Relaxed structures: P63mc BeO(0001)A on Cmc21 Si2N2O(110)

8 cells of BeO(0001)A on 2 of Si2N2O(110), with [11-20] along [1-10]; the film is strained by +4.1% and −3.0% in the plane and −0.1% along its normal. The learned potential PET-MAD placed the film on the substrate, for up to three pairs of terminations. DFT then relaxed up to 6 Å on each side of the interface, with the rest of the substrate held and the rest of the film rigid, and the same atoms of each slab alone.

The interface (72 Be, 32 N, 88 O and 32 Si atoms), relaxed in r2SCAN+rVV10:
224
Lattice="0 5.2174 0 -9.6977 0 0 0 0 51.2" pbc="T T F"
N -8.97 2.259 6.808
N -4.121 2.259 6.808
Si -7.467 2.621 7.225
Si -2.618 2.621 7.225
O -6.883 4.103 7.335
O -2.034 4.103 7.335
N -6.517 1.462 7.967
N -1.668 1.462 7.967
Si -9.67 1.683 8.208
Si -4.821 1.683 8.208
Si -7.272 0.007 8.488
Si -2.423 0.007 8.488
N -8.953 0.19 8.776
N -4.104 0.19 8.776
O -9.477 2.77 9.443
O -4.628 2.77 9.443
Si -4.852 4.314 9.893
Si -0.003 4.314 9.893
N -6.53 4.71 9.952
N -1.681 4.71 9.952
N -8.95 4.506 11.432
N -4.102 4.506 11.432
Si -7.278 4.879 11.496
Si -2.429 4.879 11.496
O -7.019 1.174 12.026
O -2.17 1.174 12.026
N -6.524 3.775 12.587
N -1.675 3.775 12.587
Si -4.85 4.005 12.903
Si -0.001 4.005 12.903
Si -7.274 2.328 13.141
Si -2.425 2.328 13.141
N -8.948 2.558 13.457
N -4.1 2.558 13.457
O -9.443 5.16 14.017
O -4.594 5.16 14.017
Si -4.85 1.455 14.552
Si -0.001 1.455 14.552
N -6.524 1.84 14.617
N -1.675 1.84 14.617
N -8.948 1.605 16.094
N -4.1 1.605 16.094
Si -7.274 1.991 16.159
Si -2.425 1.991 16.159
O -7.019 3.503 16.695
O -2.17 3.503 16.695
N -6.524 0.887 17.255
N -1.675 0.887 17.255
Si -4.85 1.118 17.571
Si -0.001 1.118 17.571
Si -7.274 4.658 17.809
Si -2.425 4.658 17.809
N -8.948 4.888 18.125
N -4.1 4.888 18.125
O -9.443 2.272 18.685
O -4.594 2.272 18.685
Si -4.851 3.783 19.215
Si -0.003 3.785 19.219
N -6.527 4.158 19.283
N -1.679 4.161 19.286
N -4.102 3.946 20.761
N -8.957 3.967 20.766
Si -7.274 4.331 20.824
Si -2.425 4.339 20.828
O -7.014 0.635 21.319
O -2.176 0.651 21.316
N -6.531 3.226 21.934
N -1.682 3.251 21.956
Si -4.85 3.423 22.218
Si -9.694 3.461 22.237
Si -7.264 1.751 22.483
Si -2.406 1.76 22.492
N -8.956 1.993 22.74
N -4.099 1.981 22.771
O -4.565 4.54 23.39
O -9.394 4.575 23.421
Si -4.894 0.883 23.819
Si -0.036 0.91 23.835
N -6.527 1.239 23.935
N -1.675 1.253 23.943
O -4.127 0.855 25.288
O -8.968 1.202 25.28
Be -7.285 0.977 25.376
Be -2.475 1.179 25.385
Be -8.68 2.613 25.834
Be -3.806 4.64 25.786
Be -1.428 3.57 26.041
Be -6.262 3.694 26.033
O -7.189 2.454 26.339
O -2.306 4.854 26.284
O -6.958 5.013 26.327
O -2.176 2.303 26.396
O -9.634 3.631 26.364
O -4.768 3.631 26.355
Be -2.244 2.327 27.918
Be -7.099 2.371 27.936
Be -4.687 3.63 27.912
Be -9.543 3.678 27.92
Be -2.245 4.947 27.905
Be -7.075 4.992 27.87
Be -9.54 1.037 28.221
Be -4.689 1.058 28.208
O -1.401 1.02 28.515
O -6.25 1.074 28.51
O -8.711 2.341 28.51
O -3.854 2.338 28.521
O -6.283 3.667 28.522
O -1.437 3.656 28.528
O -8.696 4.975 28.501
O -3.856 4.973 28.492
Be -6.296 1.049 30.151
Be -1.448 1.049 30.151
Be -8.721 2.353 30.151
Be -3.872 2.353 30.151
Be -6.296 3.657 30.151
Be -1.448 3.657 30.151
Be -8.721 4.962 30.151
Be -3.872 4.962 30.151
O -9.553 1.049 30.681
O -4.704 1.049 30.681
O -7.128 2.353 30.681
O -2.28 2.353 30.681
O -9.553 3.658 30.681
O -4.704 3.658 30.681
O -7.128 4.962 30.681
O -2.28 4.962 30.681
Be -9.53 1.049 32.331
Be -4.681 1.049 32.331
Be -7.106 2.353 32.331
Be -2.257 2.353 32.331
Be -9.53 3.658 32.331
Be -4.681 3.658 32.331
Be -7.106 4.962 32.331
Be -2.257 4.962 32.331
O -6.273 1.049 32.862
O -1.425 1.049 32.862
O -8.698 2.353 32.862
O -3.849 2.353 32.862
O -6.273 3.658 32.862
O -1.425 3.658 32.862
O -8.698 4.962 32.862
O -3.849 4.962 32.862
Be -6.296 1.049 34.511
Be -1.448 1.049 34.511
Be -8.721 2.353 34.511
Be -3.872 2.353 34.511
Be -6.296 3.657 34.511
Be -1.448 3.657 34.511
Be -8.721 4.962 34.511
Be -3.872 4.962 34.511
O -9.553 1.049 35.042
O -4.704 1.049 35.042
O -7.128 2.353 35.042
O -2.28 2.353 35.042
O -9.553 3.658 35.042
O -4.704 3.658 35.042
O -7.128 4.962 35.042
O -2.28 4.962 35.042
Be -9.53 1.049 36.691
Be -4.681 1.049 36.691
Be -7.106 2.353 36.691
Be -2.257 2.353 36.691
Be -9.53 3.658 36.691
Be -4.681 3.658 36.691
Be -7.106 4.962 36.691
Be -2.257 4.962 36.691
O -6.273 1.049 37.222
O -1.425 1.049 37.222
O -8.698 2.353 37.222
O -3.849 2.353 37.222
O -6.273 3.658 37.222
O -1.425 3.658 37.222
O -8.698 4.962 37.222
O -3.849 4.962 37.222
Be -6.296 1.049 38.871
Be -1.448 1.049 38.871
Be -8.721 2.353 38.871
Be -3.872 2.353 38.871
Be -6.296 3.657 38.871
Be -1.448 3.657 38.871
Be -8.721 4.962 38.871
Be -3.872 4.962 38.871
O -9.553 1.049 39.402
O -4.704 1.049 39.402
O -7.128 2.353 39.402
O -2.28 2.353 39.402
O -9.553 3.658 39.402
O -4.704 3.658 39.402
O -7.128 4.962 39.402
O -2.28 4.962 39.402
Be -9.532 1.051 41.048
Be -4.683 1.05 41.017
Be -9.532 3.659 41.017
Be -4.683 3.659 41.048
Be -2.252 2.348 41.053
Be -7.1 2.361 41.053
Be -7.1 4.956 41.053
Be -2.251 4.97 41.053
O -6.276 1.05 41.548
O -8.694 2.356 41.544
O -3.845 2.353 41.544
O -1.428 3.659 41.548
O -8.694 4.961 41.544
O -3.845 4.965 41.544
O -1.416 1.05 41.672
O -6.265 3.659 41.672
Be -6.196 1.051 43.166
Be -3.94 2.264 43.151
Be -8.789 2.448 43.151
Be -1.347 3.66 43.166
Be -8.789 4.873 43.151
Be -3.941 5.056 43.151
Be -1.451 1.052 43.409
Be -6.3 3.661 43.409
O -4.728 1.052 43.642
O -9.577 3.66 43.642
O -9.392 1.052 43.814
O -7.166 2.3 43.801
O -2.318 2.414 43.802
O -4.543 3.661 43.814
O -2.317 4.909 43.801
O -7.167 5.022 43.802
Be -7.906 1.052 44.365
Be -3.057 3.661 44.365

The strained slab of P63mc BeO(0001)A alone (72 Be and 72 O atoms), relaxed in r2SCAN+rVV10:
144
Lattice="0 5.2174 0 -9.6977 0 0 0 0 32" pbc="T T F"
Be -6.237 1.035 6.897
Be -1.388 1.091 6.897
Be -8.748 2.368 6.886
Be -1.388 3.644 6.898
Be -6.237 3.7 6.898
Be -3.899 4.976 6.886
O -7.114 2.368 7.048
O -2.266 4.976 7.048
O -4.724 1.026 7.084
O -9.572 1.101 7.084
O -2.167 2.368 7.089
O -9.572 3.635 7.084
O -4.723 3.709 7.084
O -7.016 4.976 7.089
Be -9.494 1.029 8.678
Be -4.645 1.098 8.678
Be -2.274 2.368 8.687
Be -4.645 3.638 8.678
Be -9.493 3.706 8.678
Be -7.123 4.976 8.687
Be -7.098 2.368 8.79
Be -2.249 4.976 8.79
O -8.674 2.368 9.25
O -3.825 4.977 9.25
O -6.265 1.071 9.26
O -1.417 1.056 9.26
O -3.829 2.368 9.27
O -6.265 3.664 9.26
O -1.416 3.679 9.26
O -8.677 4.977 9.27
Be -6.282 1.064 10.897
Be -1.433 1.064 10.897
Be -8.707 2.369 10.897
Be -3.858 2.369 10.897
Be -6.282 3.673 10.897
Be -1.433 3.673 10.897
Be -8.707 4.977 10.897
Be -3.858 4.977 10.897
O -9.539 1.065 11.428
O -4.69 1.065 11.428
O -7.114 2.369 11.428
O -2.265 2.369 11.428
O -9.539 3.673 11.428
O -4.69 3.673 11.428
O -7.114 4.978 11.428
O -2.265 4.978 11.428
Be -9.516 1.065 13.078
Be -4.667 1.065 13.078
Be -7.091 2.369 13.078
Be -2.243 2.369 13.078
Be -9.516 3.674 13.078
Be -4.667 3.674 13.078
Be -7.091 4.978 13.078
Be -2.243 4.978 13.078
O -6.259 1.065 13.608
O -1.41 1.065 13.608
O -8.684 2.369 13.608
O -3.835 2.369 13.608
O -6.259 3.673 13.608
O -1.41 3.673 13.608
O -8.684 4.978 13.608
O -3.835 4.978 13.608
Be -6.282 1.064 15.258
Be -1.433 1.064 15.258
Be -8.707 2.369 15.258
Be -3.858 2.369 15.258
Be -6.282 3.673 15.258
Be -1.433 3.673 15.258
Be -8.707 4.977 15.258
Be -3.858 4.977 15.258
O -9.539 1.065 15.789
O -4.69 1.065 15.789
O -7.114 2.369 15.789
O -2.265 2.369 15.789
O -9.539 3.673 15.789
O -4.69 3.673 15.789
O -7.114 4.978 15.789
O -2.265 4.978 15.789
Be -9.516 1.065 17.438
Be -4.667 1.065 17.438
Be -7.091 2.369 17.438
Be -2.243 2.369 17.438
Be -9.516 3.674 17.438
Be -4.667 3.674 17.438
Be -7.091 4.978 17.438
Be -2.243 4.978 17.438
O -6.259 1.065 17.969
O -1.41 1.065 17.969
O -8.684 2.369 17.969
O -3.835 2.369 17.969
O -6.259 3.673 17.969
O -1.41 3.673 17.969
O -8.684 4.978 17.969
O -3.835 4.978 17.969
Be -6.282 1.064 19.618
Be -1.433 1.064 19.618
Be -8.707 2.369 19.618
Be -3.858 2.369 19.618
Be -6.282 3.673 19.618
Be -1.433 3.673 19.618
Be -8.707 4.977 19.618
Be -3.858 4.977 19.618
O -9.539 1.065 20.149
O -4.69 1.065 20.149
O -7.114 2.369 20.149
O -2.265 2.369 20.149
O -9.539 3.673 20.149
O -4.69 3.673 20.149
O -7.114 4.978 20.149
O -2.265 4.978 20.149
Be -9.518 1.066 21.794
Be -4.669 1.066 21.764
Be -7.085 2.377 21.8
Be -2.237 2.363 21.8
Be -9.517 3.675 21.764
Be -4.669 3.675 21.794
Be -7.086 4.972 21.8
Be -2.237 4.986 21.8
O -6.262 1.066 22.295
O -8.68 2.372 22.29
O -3.831 2.369 22.291
O -1.413 3.675 22.295
O -8.68 4.977 22.291
O -3.831 4.981 22.29
O -1.402 1.066 22.419
O -6.251 3.675 22.419
Be -6.181 1.067 23.913
Be -3.926 2.28 23.898
Be -8.775 2.463 23.898
Be -1.333 3.675 23.913
Be -8.775 4.889 23.898
Be -3.926 5.072 23.898
Be -1.437 1.068 24.156
Be -6.285 3.676 24.156
O -4.714 1.067 24.389
O -9.563 3.676 24.389
O -7.152 2.316 24.548
O -2.303 2.43 24.549
O -2.303 4.924 24.548
O -7.152 5.038 24.549
O -9.377 1.068 24.56
O -4.529 3.677 24.56
Be -7.891 1.068 25.112
Be -3.043 3.677 25.112

The interface (72 Be, 32 N, 88 O and 32 Si atoms), relaxed in r2SCAN+rVV10:
224
Lattice="0 5.2174 0 -9.6977 0 0 0 0 50.4" pbc="T T F"
N -8.97 2.259 6.538
N -4.121 2.259 6.538
Si -7.467 2.621 6.955
Si -2.618 2.621 6.955
O -6.883 4.103 7.065
O -2.034 4.103 7.065
N -6.517 1.462 7.697
N -1.668 1.462 7.697
Si -9.67 1.683 7.938
Si -4.821 1.683 7.938
Si -7.272 0.007 8.217
Si -2.423 0.007 8.217
N -8.953 0.19 8.506
N -4.104 0.19 8.506
O -9.477 2.77 9.172
O -4.628 2.77 9.172
Si -4.852 4.314 9.623
Si -0.003 4.314 9.623
N -6.53 4.71 9.682
N -1.681 4.71 9.682
N -8.95 4.506 11.162
N -4.102 4.506 11.162
Si -7.278 4.879 11.225
Si -2.429 4.879 11.225
O -7.019 1.174 11.756
O -2.17 1.174 11.756
N -6.524 3.775 12.316
N -1.675 3.775 12.316
Si -4.85 4.005 12.632
Si -0.001 4.005 12.632
Si -7.274 2.328 12.87
Si -2.425 2.328 12.87
N -8.948 2.558 13.186
N -4.1 2.558 13.186
O -9.443 5.16 13.747
O -4.594 5.16 13.747
Si -4.85 1.455 14.282
Si -0.001 1.455 14.282
N -6.524 1.84 14.347
N -1.675 1.84 14.347
N -8.948 1.605 15.824
N -4.1 1.605 15.824
Si -7.274 1.991 15.889
Si -2.425 1.991 15.889
O -7.019 3.503 16.424
O -2.17 3.503 16.424
N -6.524 0.887 16.985
N -1.675 0.887 16.985
Si -4.85 1.118 17.301
Si -0.001 1.118 17.301
Si -7.274 4.658 17.539
Si -2.425 4.658 17.539
N -8.948 4.888 17.855
N -4.1 4.888 17.855
O -9.443 2.272 18.415
O -4.594 2.272 18.415
Si -4.852 3.785 18.944
Si -0.003 3.785 18.944
N -6.527 4.166 19.019
N -1.678 4.166 19.019
N -8.952 3.942 20.482
N -4.103 3.942 20.482
Si -7.267 4.27 20.577
Si -2.418 4.27 20.577
O -6.949 0.519 21.191
O -2.1 0.519 21.191
N -6.528 3.128 21.645
N -1.679 3.128 21.645
Si -4.854 3.372 21.92
Si -0.005 3.372 21.92
Si -7.248 1.691 22.292
Si -2.399 1.691 22.292
N -8.952 1.914 22.407
N -4.103 1.914 22.407
O -9.46 4.49 23.087
O -4.611 4.49 23.087
Si -4.893 0.833 23.468
Si -0.044 0.833 23.468
N -6.493 1.261 23.799
N -1.644 1.261 23.799
O -8.868 0.976 24.838
O -4.019 0.976 24.838
Be -7.29 1.072 25.309
Be -2.441 1.072 25.309
Be -9.236 2.174 26.072
Be -4.388 2.174 26.072
Be -9.205 5.083 26.093
Be -4.356 5.083 26.093
Be -6.743 3.631 26.237
Be -1.895 3.631 26.237
O -7.603 2.345 26.429
O -2.754 2.345 26.429
O -5.147 3.63 26.359
O -0.298 3.63 26.359
O -7.574 4.928 26.434
O -2.725 4.928 26.434
O -5.166 1.022 26.755
O -0.317 1.022 26.754
Be -7.548 2.293 28.12
Be -2.699 2.293 28.12
Be -7.537 4.97 28.118
Be -2.688 4.97 28.118
Be -5.094 3.63 28.154
Be -0.245 3.63 28.154
Be -5.155 1.023 28.254
Be -0.306 1.023 28.253
O -6.7 3.63 28.634
O -1.851 3.63 28.634
O -6.753 1.024 28.737
O -1.904 1.024 28.737
O -9.126 2.347 28.719
O -4.277 2.347 28.719
O -9.124 4.915 28.716
O -4.276 4.915 28.716
Be -6.738 1.022 30.344
Be -1.889 1.022 30.344
Be -9.162 2.327 30.344
Be -4.313 2.327 30.344
Be -6.738 3.631 30.344
Be -1.889 3.631 30.344
Be -9.162 4.936 30.344
Be -4.313 4.936 30.344
O -5.145 1.023 30.875
O -0.296 1.023 30.875
O -7.57 2.327 30.875
O -2.721 2.327 30.875
O -5.145 3.631 30.875
O -0.296 3.631 30.875
O -7.57 4.936 30.875
O -2.721 4.936 30.875
Be -5.123 1.023 32.525
Be -0.274 1.023 32.525
Be -7.547 2.327 32.525
Be -2.698 2.327 32.525
Be -5.123 3.631 32.525
Be -0.274 3.631 32.525
Be -7.547 4.936 32.525
Be -2.698 4.936 32.525
O -6.715 1.023 33.056
O -1.866 1.023 33.056
O -9.139 2.327 33.056
O -4.29 2.327 33.056
O -6.715 3.631 33.056
O -1.866 3.631 33.056
O -9.139 4.936 33.056
O -4.29 4.936 33.056
Be -6.738 1.022 34.705
Be -1.889 1.022 34.705
Be -9.162 2.327 34.705
Be -4.313 2.327 34.705
Be -6.738 3.631 34.705
Be -1.889 3.631 34.705
Be -9.162 4.936 34.705
Be -4.313 4.936 34.705
O -5.145 1.023 35.236
O -0.296 1.023 35.236
O -7.57 2.327 35.236
O -2.721 2.327 35.236
O -5.145 3.631 35.236
O -0.296 3.631 35.236
O -7.57 4.936 35.236
O -2.721 4.936 35.236
Be -5.123 1.023 36.885
Be -0.274 1.023 36.885
Be -7.547 2.327 36.885
Be -2.698 2.327 36.885
Be -5.123 3.631 36.885
Be -0.274 3.631 36.885
Be -7.547 4.936 36.885
Be -2.698 4.936 36.885
O -6.715 1.023 37.416
O -1.866 1.023 37.416
O -9.139 2.327 37.416
O -4.29 2.327 37.416
O -6.715 3.631 37.416
O -1.866 3.631 37.416
O -9.139 4.936 37.416
O -4.29 4.936 37.416
Be -6.738 1.022 39.065
Be -1.889 1.022 39.065
Be -9.162 2.327 39.065
Be -4.313 2.327 39.065
Be -6.738 3.631 39.065
Be -1.889 3.631 39.065
Be -9.162 4.936 39.065
Be -4.313 4.936 39.065
O -5.145 1.023 39.596
O -0.296 1.023 39.596
O -7.57 2.327 39.596
O -2.721 2.327 39.596
O -5.145 3.631 39.596
O -0.296 3.631 39.596
O -7.57 4.936 39.596
O -2.721 4.936 39.596
Be -5.125 1.023 41.232
Be -0.307 1.024 41.235
Be -2.678 2.301 41.227
Be -7.527 2.354 41.227
Be -5.156 3.633 41.235
Be -0.276 3.632 41.232
Be -7.527 4.91 41.227
Be -2.679 4.963 41.227
O -1.86 1.023 41.734
O -6.709 3.631 41.734
O -6.695 1.023 41.785
O -9.148 2.342 41.784
O -4.3 2.314 41.782
O -1.846 3.632 41.785
O -9.149 4.922 41.782
O -4.3 4.95 41.784
Be -7.052 1.024 43.346
Be -2.204 3.633 43.346
Be -9.015 2.108 43.367
Be -4.164 2.55 43.364
Be -4.166 4.716 43.367
Be -9.012 5.159 43.364
Be -1.885 1.024 43.473
Be -6.734 3.633 43.473
O -0.292 1.023 43.869
O -7.587 2.34 43.875
O -2.737 2.317 43.872
O -5.141 3.632 43.869
O -7.586 4.926 43.872
O -2.738 4.948 43.875

The strained slab of P63mc BeO(0001)A alone (72 Be and 72 O atoms), relaxed in r2SCAN+rVV10:
144
Lattice="0 5.2174 0 -9.6977 0 0 0 0 33.6" pbc="T T F"
O -3.683 1.041 7.284
O -8.519 3.649 7.287
Be -2.425 1.041 8.209
Be -7.257 3.649 8.214
Be -4.29 2.201 8.303
Be -9.13 2.49 8.305
Be -9.13 4.809 8.305
Be -4.29 5.097 8.303
O -0.179 1.041 8.66
O -5.041 3.649 8.655
Be -6.742 1.041 8.881
Be -1.892 3.649 8.876
O -7.552 2.322 9.03
O -2.707 2.369 9.024
O -2.707 4.93 9.024
O -7.552 4.977 9.03
O -5.224 1.041 9.066
O -0.374 3.65 9.063
Be -0.25 1.041 10.42
Be -5.102 3.65 10.425
Be -2.708 2.32 10.642
Be -7.557 2.371 10.645
Be -7.557 4.929 10.645
Be -2.708 4.979 10.642
Be -5.115 1.041 10.658
Be -0.266 3.65 10.656
O -1.844 1.041 11.125
O -9.144 2.334 11.13
O -4.295 2.356 11.129
O -6.692 3.65 11.128
O -4.295 4.943 11.129
O -9.144 4.965 11.13
O -6.728 1.041 11.164
O -1.88 3.65 11.162
Be -6.739 1.041 12.776
Be -1.891 1.041 12.776
Be -9.164 2.345 12.776
Be -4.315 2.345 12.776
Be -6.739 3.65 12.776
Be -1.891 3.65 12.776
Be -9.164 4.954 12.776
Be -4.315 4.954 12.776
O -5.147 1.041 13.307
O -0.298 1.041 13.307
O -7.572 2.346 13.307
O -2.723 2.346 13.307
O -5.147 3.65 13.307
O -0.298 3.65 13.307
O -7.572 4.954 13.307
O -2.723 4.954 13.307
Be -5.124 1.041 14.956
Be -0.276 1.041 14.956
Be -7.549 2.346 14.956
Be -2.7 2.346 14.956
Be -5.124 3.65 14.956
Be -0.276 3.65 14.956
Be -7.549 4.955 14.956
Be -2.7 4.955 14.956
O -6.716 1.041 15.487
O -1.868 1.041 15.487
O -9.141 2.345 15.487
O -4.292 2.345 15.487
O -6.716 3.65 15.487
O -1.868 3.65 15.487
O -9.141 4.954 15.487
O -4.292 4.954 15.487
Be -6.739 1.041 17.136
Be -1.891 1.041 17.136
Be -9.164 2.345 17.136
Be -4.315 2.345 17.136
Be -6.739 3.65 17.136
Be -1.891 3.65 17.136
Be -9.164 4.954 17.136
Be -4.315 4.954 17.136
O -5.147 1.041 17.667
O -0.298 1.041 17.667
O -7.572 2.346 17.667
O -2.723 2.346 17.667
O -5.147 3.65 17.667
O -0.298 3.65 17.667
O -7.572 4.954 17.667
O -2.723 4.954 17.667
Be -5.124 1.041 19.317
Be -0.276 1.041 19.317
Be -7.549 2.346 19.317
Be -2.7 2.346 19.317
Be -5.124 3.65 19.317
Be -0.276 3.65 19.317
Be -7.549 4.955 19.317
Be -2.7 4.955 19.317
O -6.716 1.041 19.848
O -1.868 1.041 19.848
O -9.141 2.345 19.848
O -4.292 2.345 19.848
O -6.716 3.65 19.848
O -1.868 3.65 19.848
O -9.141 4.954 19.848
O -4.292 4.954 19.848
Be -6.739 1.041 21.497
Be -1.891 1.041 21.497
Be -9.164 2.345 21.497
Be -4.315 2.345 21.497
Be -6.739 3.65 21.497
Be -1.891 3.65 21.497
Be -9.164 4.954 21.497
Be -4.315 4.954 21.497
O -5.147 1.041 22.028
O -0.298 1.041 22.028
O -7.572 2.346 22.028
O -2.723 2.346 22.028
O -5.147 3.65 22.028
O -0.298 3.65 22.028
O -7.572 4.954 22.028
O -2.723 4.954 22.028
Be -5.126 1.042 23.664
Be -0.309 1.043 23.666
Be -2.68 2.32 23.659
Be -7.529 2.373 23.659
Be -5.158 3.651 23.666
Be -0.277 3.65 23.664
Be -7.529 4.928 23.659
Be -2.68 4.981 23.659
O -6.697 1.042 24.217
O -1.861 1.041 24.165
O -4.301 2.332 24.214
O -9.15 2.36 24.216
O -6.71 3.65 24.165
O -1.848 3.651 24.217
O -9.15 4.941 24.214
O -4.301 4.969 24.216
Be -7.054 1.043 25.778
Be -9.016 2.126 25.799
Be -4.165 2.568 25.795
Be -2.205 3.652 25.778
Be -4.168 4.735 25.799
Be -9.014 5.177 25.795
Be -1.887 1.042 25.904
Be -6.736 3.651 25.904
O -0.294 1.042 26.301
O -2.739 2.336 26.304
O -7.589 2.358 26.307
O -5.143 3.65 26.301
O -7.588 4.944 26.304
O -2.74 4.967 26.307
